Relaxed structures from a DFT study of MoO(N(CH3)2) adsorbed on Mo(111)

They can include metastable forms and reference structures, such as a clean host or a free molecule. Learned potentials proposed many of the starting structures, and made any amorphous part.

A slab (C2H6Mo85NO), relaxed in rev-vdW-DF2 with the first 42 atoms held:
95
Lattice="11.7814 0 0 -5.8907 10.203 0 0 0 27.5" pbc="T T F"
Mo 9.257 0.486 6
Mo 1.683 1.943 6
Mo 5.891 3.401 6
Mo -1.683 4.859 6
Mo 2.525 6.316 6
Mo 6.732 7.774 6
Mo -0.841 9.231 6
Mo 6.732 0.972 6.909
Mo -0.841 2.429 6.909
Mo 3.366 3.887 6.909
Mo 7.574 5.344 6.909
Mo 0 6.802 6.909
Mo 4.208 8.26 6.909
Mo -3.366 9.717 6.909
Mo 0 0 7.818
Mo 4.208 1.458 7.818
Mo 8.415 2.915 7.818
Mo 0.842 4.373 7.818
Mo 5.049 5.83 7.818
Mo -2.525 7.288 7.818
Mo 1.683 8.745 7.818
Mo 9.257 0.486 8.727
Mo 1.683 1.943 8.727
Mo 5.891 3.401 8.727
Mo -1.683 4.859 8.727
Mo 2.525 6.316 8.727
Mo 6.732 7.774 8.727
Mo -0.841 9.231 8.727
Mo 6.732 0.972 9.636
Mo -0.841 2.429 9.636
Mo 3.366 3.887 9.636
Mo 7.574 5.344 9.636
Mo 0 6.802 9.636
Mo 4.208 8.26 9.636
Mo -3.366 9.717 9.636
Mo 0 0 10.545
Mo 4.208 1.458 10.545
Mo 8.415 2.915 10.545
Mo 0.842 4.373 10.545
Mo 5.049 5.83 10.545
Mo -2.525 7.288 10.545
Mo 1.683 8.745 10.545
Mo -0.843 9.245 11.438
Mo 9.261 0.49 11.463
Mo 1.689 1.944 11.47
Mo 5.891 3.398 11.473
Mo -1.679 4.855 11.463
Mo 2.528 6.31 11.471
Mo 6.72 7.777 11.461
Mo 6.734 0.966 12.398
Mo -0.843 2.429 12.4
Mo 3.367 3.883 12.412
Mo 7.568 5.34 12.392
Mo 0.003 6.796 12.393
Mo 4.211 8.256 12.398
Mo -3.371 9.71 12.384
Mo -2.533 7.284 13.243
Mo 0.001 0.005 13.299
Mo 4.206 1.434 13.316
Mo 8.411 2.914 13.292
Mo 0.831 4.381 13.292
Mo 5.049 5.835 13.302
Mo 1.69 8.74 13.265
Mo -0.833 9.192 14.177
Mo 9.243 0.451 14.261
Mo 1.689 1.964 14.28
Mo 5.872 3.406 14.275
Mo -1.717 4.891 14.265
Mo 2.523 6.347 14.272
Mo 6.753 7.758 14.265
Mo 6.759 0.978 15.032
Mo -0.853 2.438 15.011
Mo 3.356 3.911 15.03
Mo 7.567 5.352 15.033
Mo -0.009 6.8 15.045
Mo 4.218 8.265 15.027
Mo -3.395 9.701 15.052
Mo 8.411 2.921 15.746
Mo 0.821 4.37 15.739
Mo 5.048 5.837 15.75
Mo -0.003 0.026 15.752
Mo 4.209 1.354 15.81
Mo -2.566 7.313 15.914
Mo 1.671 8.776 15.946
Mo -0.841 9.161 16.73
O 0.874 8.918 17.671
N -2.07 7.872 17.943
H -0.551 6.394 18.108
H -3.645 9.259 18.25
C -1.351 6.839 18.717
C -3.105 8.479 18.802
H -2.041 6.038 19.036
H -3.829 7.715 19.138
H -0.89 7.29 19.614
H -2.641 8.929 19.7

A slab (C2H6Mo85NO), relaxed in rev-vdW-DF2 with the first 42 atoms held:
95
Lattice="11.7814 0 0 -5.8907 10.203 0 0 0 27.5" pbc="T T F"
Mo 9.257 0.486 6
Mo 1.683 1.943 6
Mo 5.891 3.401 6
Mo -1.683 4.859 6
Mo 2.525 6.316 6
Mo 6.732 7.774 6
Mo -0.841 9.231 6
Mo 6.732 0.972 6.909
Mo -0.841 2.429 6.909
Mo 3.366 3.887 6.909
Mo 7.574 5.344 6.909
Mo 0 6.802 6.909
Mo 4.208 8.26 6.909
Mo -3.366 9.717 6.909
Mo 0 0 7.818
Mo 4.208 1.458 7.818
Mo 8.415 2.915 7.818
Mo 0.842 4.373 7.818
Mo 5.049 5.83 7.818
Mo -2.525 7.288 7.818
Mo 1.683 8.745 7.818
Mo 9.257 0.486 8.727
Mo 1.683 1.943 8.727
Mo 5.891 3.401 8.727
Mo -1.683 4.859 8.727
Mo 2.525 6.316 8.727
Mo 6.732 7.774 8.727
Mo -0.841 9.231 8.727
Mo 6.732 0.972 9.636
Mo -0.841 2.429 9.636
Mo 3.366 3.887 9.636
Mo 7.574 5.344 9.636
Mo 0 6.802 9.636
Mo 4.208 8.26 9.636
Mo -3.366 9.717 9.636
Mo 0 0 10.545
Mo 4.208 1.458 10.545
Mo 8.415 2.915 10.545
Mo 0.842 4.373 10.545
Mo 5.049 5.83 10.545
Mo -2.525 7.288 10.545
Mo 1.683 8.745 10.545
Mo 2.534 6.328 11.445
Mo 9.259 0.482 11.473
Mo 1.686 1.942 11.464
Mo 5.886 3.405 11.469
Mo -1.69 4.857 11.46
Mo 6.726 7.776 11.467
Mo -0.838 9.235 11.465
Mo 6.734 0.967 12.4
Mo -0.847 2.421 12.39
Mo 3.368 3.883 12.398
Mo 7.575 5.335 12.394
Mo -0.006 6.793 12.38
Mo 4.2 8.267 12.408
Mo -3.369 9.713 12.389
Mo 4.192 1.466 13.292
Mo 8.416 2.909 13.293
Mo 0.832 4.366 13.254
Mo 5.037 5.847 13.304
Mo -2.522 7.284 13.287
Mo 1.691 8.73 13.312
Mo 5.883 10.201 13.302
Mo 2.499 6.287 14.203
Mo 9.238 0.458 14.302
Mo 1.654 1.957 14.266
Mo 5.899 3.378 14.274
Mo -1.668 4.838 14.266
Mo 6.725 7.76 14.256
Mo -0.84 9.245 14.268
Mo 6.717 0.988 15.031
Mo -0.841 2.436 15.032
Mo 7.591 5.331 15.017
Mo -0.04 6.788 15.031
Mo -3.372 9.712 15.007
Mo 3.346 3.876 15.067
Mo 4.26 8.312 15.146
Mo 4.19 1.448 15.749
Mo 8.41 2.916 15.744
Mo -2.527 7.311 15.743
Mo 0.049 0.052 15.775
Mo 5.09 5.79 15.785
Mo 1.577 8.697 15.811
Mo 0.808 4.363 15.877
Mo 2.484 6.418 16.744
O 4.248 7.234 16.997
N 1.164 5.191 17.87
H -0.534 6.451 18.011
H 2.773 3.834 18.228
C 0.025 5.739 18.634
C 1.897 4.247 18.749
H -0.655 4.927 18.949
H 1.243 3.407 19.047
H 0.383 6.263 19.54
H 2.235 4.76 19.669
